Relaxed structures: amorphous Zr36Hf35Al29 oxide

A learned potential made each cell by melting and quenching, and DFT then relaxed it at 0 K.

A cell of the glass, with its volume free (Al10Hf12O65Zr13), relaxed in r2SCAN+rVV10:
100
Lattice="10.4756 0 0 0 10.4756 0 0 0 10.4756" pbc="T T T"
O 8.811 0.289 0.031
O 7.192 3.931 0.223
Hf 8.489 8.532 0.189
Zr 2.325 0.876 0.389
O 2.502 6.432 0.439
O 1.959 2.986 0.625
O 1.394 9.534 0.649
O 4.087 8.684 0.66
Hf 8.025 2.112 0.862
Al 0.748 6.183 0.999
Zr 5.543 10.312 1.041
O 4.002 0.968 1.415
O 9.932 2.688 1.352
Hf 5.971 4.704 1.648
O 5.305 6.673 1.586
O 4.078 4.097 1.724
O 6.928 8.791 1.687
O 9.371 8.774 1.955
O 7.021 0.666 2.295
O 1.514 0.93 2.436
O 0.841 4.959 2.36
O 1.252 7.397 2.363
Zr 3.484 7.637 2.385
O 7.493 5.884 2.598
Zr 0.967 2.957 2.735
O 7.411 3.085 2.669
Al 6.587 7.423 2.806
Zr 0.614 9.474 2.766
Al 8.075 9.704 3.004
O 9.482 0.297 3.312
O 2.688 9.252 3.372
O 3.183 5.979 3.595
O 5.139 8.132 3.614
O 2.851 2.699 3.746
O 5.779 4.467 3.793
O 7.802 8.176 3.996
Zr 6.386 1.742 4.139
Hf 7.914 4.567 4.102
Zr 1.114 6.238 4.135
O 4.825 0.296 4.185
Zr 2.811 0.719 4.319
O 0.046 2.713 4.43
Hf 3.91 4.268 4.42
O 9.64 5.606 4.414
O 10.461 8.071 4.493
O 7.493 0.303 4.827
O 0.916 0.039 4.881
Al 8.884 7.142 4.988
Hf 9.45 1.104 5.169
O 8.003 2.866 5.384
O 5.099 2.563 5.458
O 1.987 4.626 5.49
O 7.395 5.934 5.518
Hf 5.071 9.125 5.477
O 1.971 7.192 5.77
O 4.61 7.239 6.068
O 3.059 9.675 6.124
Zr 0.992 8.936 6.223
O 2.597 1.676 6.368
O 4.412 4.739 6.42
O 6.819 8.41 6.504
O 9.519 9.96 6.467
Al 6.224 6.699 6.572
O 9.403 7.333 6.758
Zr 1.462 3.296 6.903
O 10.244 1.96 7
Al 5.008 3.217 7.091
Al 8.403 8.769 7.104
O 5.175 10.38 7.076
Zr 3.133 6.257 7.176
O 10.359 4.51 7.343
Al 3.495 0.525 7.47
Zr 8.589 3.308 7.526
O 7.94 1.138 7.722
O 6.517 3.498 7.962
O 4.445 1.965 8.217
O 6.031 6.301 8.217
O 1.4 6.994 8.215
O 0.899 9.557 8.202
O 2.631 4.342 8.348
O 8.334 5.112 8.527
Hf 9.783 0.512 8.639
Zr 6.202 0.775 8.559
Hf 10.043 6.145 8.57
O 3.781 7.55 8.681
O 8.786 9.043 8.741
O 3.129 10.327 9.143
Al 6.7 4.9 9.19
O 0.923 1.614 9.393
O 9.139 2.625 9.399
Hf 2.146 8.486 9.515
O 6.141 9.412 9.665
Hf 5.41 7.405 9.98
O 0.431 4.878 10.105
O 5.052 5.126 10.062
Al 0.239 3.091 10.252
O 7.347 6.927 10.278
O 6.238 1.455 10.443
O 10.206 7.262 10.376
Hf 3.127 4.567 10.471

A cell of the glass, with its volume free (Al10Hf12O63Zr12), relaxed in r2SCAN+rVV10:
97
Lattice="10.4774 0 0 0 10.4774 0 0 0 10.4774" pbc="T T T"
Hf 5.672 7.06 0.088
Hf 6.814 3.954 0.292
Hf 3.819 0.625 0.458
O 4.886 8.911 0.721
O 2.585 4.682 0.854
Zr 9.323 0.928 0.966
O 10.225 5.782 1.107
O 7.58 7.856 1.065
Zr 1.312 8.986 1.21
O 5.606 0.943 1.339
Al 1.562 6.038 1.424
O 5.158 3.997 1.55
O 2.932 1.926 1.785
O 7.552 4.956 1.823
Hf 6.599 9.786 1.798
O 9.336 2.563 1.998
O 5.177 6.662 2
O 2.551 7.455 1.966
O 0.53 0.226 2.213
O 3.09 9.832 2.195
Hf 8.717 6.543 2.326
Al 4.148 8.17 2.327
O 10.255 8.117 2.471
O 8.396 10.24 2.514
Hf 3.285 3.79 2.604
Al 6.008 5.195 2.932
O 1.652 5.091 2.98
O 5.467 9.038 3.32
Zr 2.69 0.839 3.574
Al 9.951 2.529 3.576
O 1.273 2.361 3.917
O 4.443 4.97 3.866
O 7.162 6.263 3.853
Zr 10.101 9.63 3.898
O 4.093 2.305 3.997
O 9.572 5.968 4.005
O 6.71 3.75 4.315
O 2.754 7.214 4.528
O 9.466 1.112 4.631
Hf 0.996 6.06 4.613
O 6.466 0.787 4.847
Al 5.67 2.387 4.803
O 9.695 3.595 4.942
O 1.34 10.393 4.925
Al 5.459 9.612 5.01
O 3.811 10.253 5.124
Zr 8.154 4.969 5.232
O 0.559 8.047 5.17
O 8.807 9.094 5.346
O 2.151 4.641 5.521
Hf 3.901 5.85 5.56
O 4.798 7.778 5.641
Zr 0.664 2.037 5.933
Zr 2.581 8.765 5.946
Hf 8.039 0.287 6.19
O 5.211 2.668 6.526
O 0.063 5.858 6.52
O 7.894 6.764 6.499
O 6.498 9.399 6.458
Zr 9.721 7.732 6.781
O 5.455 5.54 6.874
O 9.862 1.033 7.105
O 7.741 3.924 7.085
O 2.582 6.534 7.078
Hf 6.177 7.527 7.121
Al 1.467 4.839 7.249
O 2.011 1.034 7.331
O 0.336 3.388 7.393
Al 6.022 3.968 7.464
O 1.043 8.687 7.63
O 3.026 3.772 7.675
O 3.642 8.85 7.735
O 7.456 1.319 7.849
Zr 3.804 1.824 7.869
O 8.963 9.397 7.952
Zr 9.061 2.813 8.39
Zr 0.521 10.464 8.617
Zr 2.539 7.587 8.808
O 9.517 6.978 8.895
O 1.419 5.254 9.023
O 6.554 8.146 8.991
O 5.006 0.67 9.124
O 5.361 3.574 9.069
Al 6.715 0.944 9.394
Hf 3.39 4.32 9.575
O 9.134 4.306 9.62
O 4.048 6.359 9.558
O 10.234 1.543 9.677
Hf 8.478 8.476 9.696
O 3.162 2.26 9.764
O 6.744 5.623 9.78
Al 10.278 5.638 9.782
O 2.22 9.946 10.002
O 7.669 2.24 10.18
O 1.29 7.309 10.434
O 10.131 9.521 10.388
O 7.598 10.266 10.414

A cell of the glass, with its volume free (Al10Hf12O63Zr12), relaxed in r2SCAN+rVV10:
97
Lattice="10.6027 0 0 0 10.6027 0 0 0 10.6027" pbc="T T T"
O 9.558 1.304 0.077
Zr 0.962 5.335 0.126
O 9.561 5.642 0.191
Al 5.945 6.398 0.346
O 4.128 6.226 0.438
O 7.553 9.992 0.424
Zr 5.732 0.914 0.529
O 4.474 2.356 0.49
Hf 9.162 3.267 0.533
Hf 3.573 8.151 0.57
O 2.521 4.147 0.747
Al 9.41 10.065 0.654
O 5.953 4.673 0.983
O 1.601 7.075 1.134
O 7.357 2.299 1.189
Al 1.767 0.308 1.318
O 7.167 6.917 1.473
Al 8.872 6.505 1.583
O 9.202 8.363 1.567
O 0.218 10.184 1.719
O 0.242 3.741 1.946
O 2.552 9.394 1.967
O 4.902 8.204 2.198
Zr 6.953 8.87 2.155
O 2.418 1.485 2.338
O 8.589 4.609 2.26
O 5.555 10.573 2.38
Hf 6.821 3.737 2.546
Zr 0.549 8.258 2.576
Zr 2.166 3.337 2.671
O 10.082 6.459 2.898
O 5.272 2.58 3.235
Al 10.136 4.729 3.331
O 7.852 10.306 3.321
O 3.668 4.606 3.367
Zr 3.798 9.072 3.694
O 7.694 2.46 4.039
O 1.249 4.923 4.015
O 2.151 7.815 3.986
Hf 6.291 0.979 4.052
O 6.273 4.984 4.115
O 7.246 7.906 4.263
O 10.299 8.855 4.416
Al 4.861 3.822 4.48
Hf 2.912 6.032 4.592
O 4.561 7.331 4.647
O 2.021 2.577 4.79
O 9.797 3.826 4.849
Al 6.19 6.577 4.919
O 5.08 10.063 4.97
Zr 8.431 9.444 5.092
O 2.474 10.461 5.129
O 9.97 0.604 5.373
O 4.611 2.398 5.647
O 7.375 0.548 5.742
Zr 8.782 2.176 5.796
O 4.366 4.999 5.777
Al 3.02 1.465 5.896
Hf 0.968 3.849 5.927
Hf 0.733 9.845 5.944
O 1.968 5.626 6.394
O 6.62 6.331 6.669
Al 4.893 9.744 6.684
O 7.375 3.33 6.957
O 9.265 9.178 6.985
O 10.347 2.86 7.148
O 1.086 8.139 7.057
O 2.448 2.733 7.234
O 3.878 0.417 7.326
Zr 4.149 3.755 7.316
O 4.183 8.161 7.314
O 6.432 9.397 7.448
O 9.423 5.955 7.5
O 1.155 0.289 7.69
Hf 2.511 6.949 7.909
Hf 7.779 5.052 7.951
O 8.671 1.227 8.053
Hf 5.999 7.55 8.258
Zr 9.967 7.706 8.305
Al 7.119 2.371 8.513
O 3.519 5.233 8.623
O 5.433 3.242 8.724
O 7.942 7.889 8.817
Hf 7.926 10.036 8.757
Zr 0.032 1.661 8.874
Hf 2.811 10.414 8.959
O 0.961 6.448 9.061
O 6.481 0.878 9.207
O 6.397 5.788 9.281
O 8.094 3.589 9.423
O 2.554 8.485 9.387
O 9.805 9.514 9.577
O 0.225 3.453 9.843
O 5.474 8.031 10.144
O 1.637 0.819 10.206
Zr 4.358 4.204 10.433
O 4.119 10.244 10.495

A cell of the glass, with its volume free (Al10Hf12O65Zr13), relaxed in r2SCAN+rVV10:
100
Lattice="10.5485 0 0 0 10.5485 0 0 0 10.5485" pbc="T T T"
Hf 4.144 10.262 0.109
O 3.391 3.72 0.239
O 5.858 6.349 0.178
O 3.116 6.516 0.179
O 0.064 1.19 0.329
O 5.785 3.581 0.512
O 0.351 6.232 0.532
O 0.15 3.585 0.729
Zr 9.249 4.934 1.135
O 5.76 9.283 1.139
Hf 4.519 5.452 1.362
O 6.901 1.375 1.485
O 0.61 8.896 1.498
O 8.071 8.205 1.649
O 3.23 9.224 1.665
Zr 2.068 7.436 1.825
O 4.08 1.233 1.872
Al 5.35 2.485 1.97
O 2.302 5.349 2.175
Hf 7.417 10.134 2.219
O 9.356 0.121 2.319
Zr 0.02 1.956 2.251
O 6.553 5.534 2.544
O 8.882 3.189 2.575
O 4.158 7.099 2.575
Al 4.7 8.783 2.714
O 4.38 3.997 2.802
O 9.333 5.71 3.005
O 1.445 0.588 3.079
Al 3.21 0.814 3.334
O 0.916 3.431 3.318
Zr 7.733 7.039 3.322
Hf 0.125 9.579 3.447
O 6.217 2.676 3.501
O 6.37 8.728 3.566
Al 7.911 2.18 3.759
O 1.332 7.913 3.763
O 7.356 0.482 3.999
Hf 2.627 4.39 3.962
O 4.312 10.09 4.042
Zr 5.861 4.542 4.3
O 9.185 8.199 4.26
O 9.659 1.739 4.392
O 3.173 2.298 4.376
Zr 9.888 4.138 4.489
O 4.14 5.403 5.009
O 1.144 5.486 4.987
O 6.845 6.257 5.006
O 7.879 3.482 5.079
Hf 6.145 10.077 5.284
Zr 0.198 7.389 5.456
O 0.248 9.82 5.474
O 9.434 5.768 5.835
O 0.354 3.214 6.021
O 5.463 1.133 6.258
Hf 10.459 1.175 6.27
Zr 3.739 2.217 6.333
O 5.384 3.699 6.277
O 6.195 8.506 6.49
O 7.889 0.367 6.57
O 2.836 4.083 6.627
O 1.924 1.174 6.8
Zr 7.723 6.584 6.751
Zr 7.159 2.573 6.885
Al 4.255 5.154 6.978
Zr 0.963 4.773 7.194
O 0.813 6.907 7.274
O 9.046 7.987 7.442
O 9.116 2.397 7.516
O 7.548 4.719 7.516
O 4.057 6.896 7.532
Al 5.365 8.111 8.021
Hf 8.44 9.958 8.248
O 10.418 0.313 8.319
O 3.668 2.149 8.363
O 6.598 6.841 8.475
Al 2.076 1.462 8.56
O 6.444 2.78 8.747
O 4.83 4.654 8.687
O 10.162 4.936 8.773
O 2.142 5.563 8.754
O 1.168 2.942 8.908
Al 2.988 7.209 9.026
O 6.691 9.267 8.994
Hf 10.288 6.964 9.114
O 4.166 8.681 9.256
Hf 9.769 2.466 9.438
Hf 6.748 4.875 9.372
O 1.426 8.146 9.448
O 8.22 0.93 9.631
Al 4.599 3.021 9.581
O 2.336 0.241 9.806
O 9.308 8.743 9.834
O 5.218 1.262 10.123
O 8.395 6.186 10.23
Al 6.929 1.952 10.326
Zr 0.505 9.835 10.273
O 8.231 3.505 10.366
Zr 7.104 7.877 10.431
Hf 1.732 4.679 10.483

A cell of the glass, with its volume free (Al10Hf12O63Zr12), relaxed in r2SCAN+rVV10:
97
Lattice="10.5028 0 0 0 10.5028 0 0 0 10.5028" pbc="T T T"
O 9.185 2.307 0.018
O 0.348 4.458 0.129
O 8.39 5.365 0.303
Al 3.526 7.953 0.314
O 3.178 4.037 0.54
Zr 5.192 3.128 0.865
Al 6.799 5.714 0.945
O 0.347 6.949 0.923
O 4.756 9.002 1.008
O 5.926 1.02 1.073
Zr 7.994 1.148 1.28
O 6.87 7.397 1.347
O 0.255 10.344 1.347
Al 1.454 1.112 1.385
O 7.201 3.145 1.447
Zr 9.272 3.925 1.423
Zr 1.64 5.376 1.432
O 3.202 6.744 1.486
O 3.161 0.654 1.775
O 7.615 9.666 1.851
Al 4.761 10.5 1.862
Zr 10.321 8.58 2.135
O 5.636 5.076 2.184
O 9.547 2.147 2.55
O 1.734 2.268 2.766
O 4.786 2.767 2.822
O 0.14 4.783 2.88
Al 7.138 8.298 2.927
O 8.064 4.939 2.959
O 2.635 4.931 3.221
O 1.319 8.267 3.242
Al 3.441 1.707 3.269
Zr 4.244 6.18 3.281
O 8.769 7.648 3.354
O 5.478 7.82 3.452
O 7.367 1.765 3.646
O 4.838 0.21 3.669
Hf 6.517 3.759 3.704
O 9.692 9.998 3.899
Zr 1.413 3.691 4.259
Zr 9.475 1.346 4.379
Hf 9.125 5.696 4.528
O 6.944 9.367 4.606
O 5.081 4.964 4.702
O 3.382 7.376 4.777
O 3.21 2.367 4.904
Hf 4.714 8.897 5.003
Hf 6.347 0.862 5.136
O 2.777 9.95 5.155
O 0.683 1.854 5.322
O 7.902 4.177 5.337
O 10.353 7.191 5.323
Hf 1.566 8.228 5.274
Hf 8.91 8.767 5.409
O 10.426 4.434 5.533
O 7.85 6.919 5.577
O 5.899 2.78 5.674
O 8.246 0.76 5.929
O 2.342 4.533 5.956
Hf 2.334 1.068 6.268
Zr 4.253 3.998 6.341
O 0.249 9.514 6.369
O 4.98 0.045 6.474
O 5.206 7.91 6.776
Al 0.908 4.473 7.036
O 2.222 8.017 7.228
O 8 9.015 7.236
Hf 7.545 3.732 7.257
O 3.751 2.214 7.4
Hf 7.037 7.088 7.393
O 5.82 5.165 7.457
O 9.047 2.622 7.931
O 2.607 0.018 7.964
O 6.64 1.836 7.991
O 1.135 2.936 7.959
O 8.336 5.475 7.951
Zr 8.291 0.495 8.062
Hf 3.874 8.814 8.114
Al 5.024 1.109 8.241
O 0.625 5.681 8.191
O 3.498 4.665 8.288
Hf 0.875 9.237 8.395
O 10.265 0.47 8.587
Al 4.833 5.55 8.96
O 5.308 9.982 9.023
O 9.974 8.122 9.142
Al 10.402 2.183 9.168
Zr 2.751 3.022 9.321
O 7.122 7.522 9.304
O 4.389 7.209 9.4
Zr 9.805 6.192 9.507
O 4.487 2.081 9.732
O 2.419 8.788 9.78
O 7.878 10.476 9.964
O 5.802 4.835 10.206
O 1.35 1.88 10.307
Hf 6.606 8.988 10.492

A cell of the glass, with its volume free (Al10Hf12O63Zr12), relaxed in r2SCAN+rVV10:
97
Lattice="10.4126 0 0 0 10.4126 0 0 0 10.4126" pbc="T T T"
O 4.279 0.203 0.061
O 6.738 5.801 0.056
Zr 6.119 9.402 0.133
Zr 9.332 8.682 0.383
O 9.743 1.952 0.502
Al 2.358 3.162 0.478
O 7.022 2.249 0.607
O 4.907 7.385 0.57
O 8.028 10.376 0.595
O 2.48 6.435 0.694
O 4.064 3.263 0.901
O 0.61 9.772 0.885
O 7.475 8.073 1.158
O 2.09 1.583 1.508
O 9.08 5.049 1.554
Al 3.612 0.449 1.695
O 1.462 4.032 1.765
Hf 0.775 5.965 1.803
O 5.871 4.591 1.955
Zr 6.421 6.591 2.042
Zr 8.492 1.437 2.112
Hf 3.529 7.712 2.05
O 9.955 7.77 2.069
O 5.123 9.345 2.082
O 2.7 9.552 2.456
O 4.672 1.272 2.835
Al 1.552 2.642 2.896
O 1.796 7.254 3.035
Zr 0.746 9.149 3.011
Zr 4.939 3.206 3.088
O 9.506 10.311 3.127
O 10.098 2.645 3.202
O 7.432 2.886 3.184
O 4.768 6.794 3.305
Hf 8.719 4.478 3.461
O 7.189 0.505 3.68
O 3.018 3.563 3.716
O 0.151 5.312 3.707
Al 5.651 9.995 3.662
O 7.34 5.882 3.82
O 6.66 8.496 4.146
O 1.602 1.44 4.298
O 10.09 8.211 4.619
Al 0.038 2.224 4.937
Al 0.234 6.585 4.872
Zr 8.416 9.456 4.914
O 5.538 2.968 5.06
Hf 7.282 1.961 5.231
O 4.76 10.388 5.159
O 8.768 3.423 5.255
O 1.909 6.507 5.441
Zr 6.089 6.739 5.366
Zr 2.623 4.584 5.489
O 9.366 1.022 5.577
O 2.165 9.349 5.559
Hf 2.971 0.743 5.762
O 4.478 5.274 5.801
O 0.81 3.517 5.887
O 9.404 6 5.976
O 7.155 0.162 6.191
O 4.704 7.94 6.336
O 7.406 7.957 6.465
O 3.311 2.8 6.647
O 6.871 5.23 6.713
Hf 2.676 7.85 6.697
O 9.495 9.365 6.832
O 1.336 1.07 7.024
Hf 5.289 3.791 7.125
Zr 8.619 4.225 7.121
O 7.062 2.658 7.157
Hf 5.789 9.556 7.172
Al 10.083 0.545 7.288
Hf 9.278 7.493 7.382
O 2.178 4.944 7.491
O 3.972 0.11 7.626
Hf 1.409 3.035 7.843
O 0.919 7.578 7.794
O 9.716 2.418 7.928
O 9.806 5.378 8.327
O 3.31 7.219 8.612
O 4.914 2.584 8.829
O 5.037 5.101 8.765
O 5.805 8.285 8.831
O 6.678 0.234 8.865
Al 3.897 1.159 9.048
O 9.901 0.195 9.094
Hf 1.658 6.115 9.126
O 7.864 3.813 9.231
O 8.528 7.592 9.213
Al 4.922 6.808 9.269
Hf 8.174 1.624 9.413
O 2.153 1.694 9.461
O 1.506 4.09 9.647
Zr 8.677 5.555 10.043
Al 0.674 0.869 10.391
Zr 5.816 3.843 10.365
O 0.081 6.633 10.385
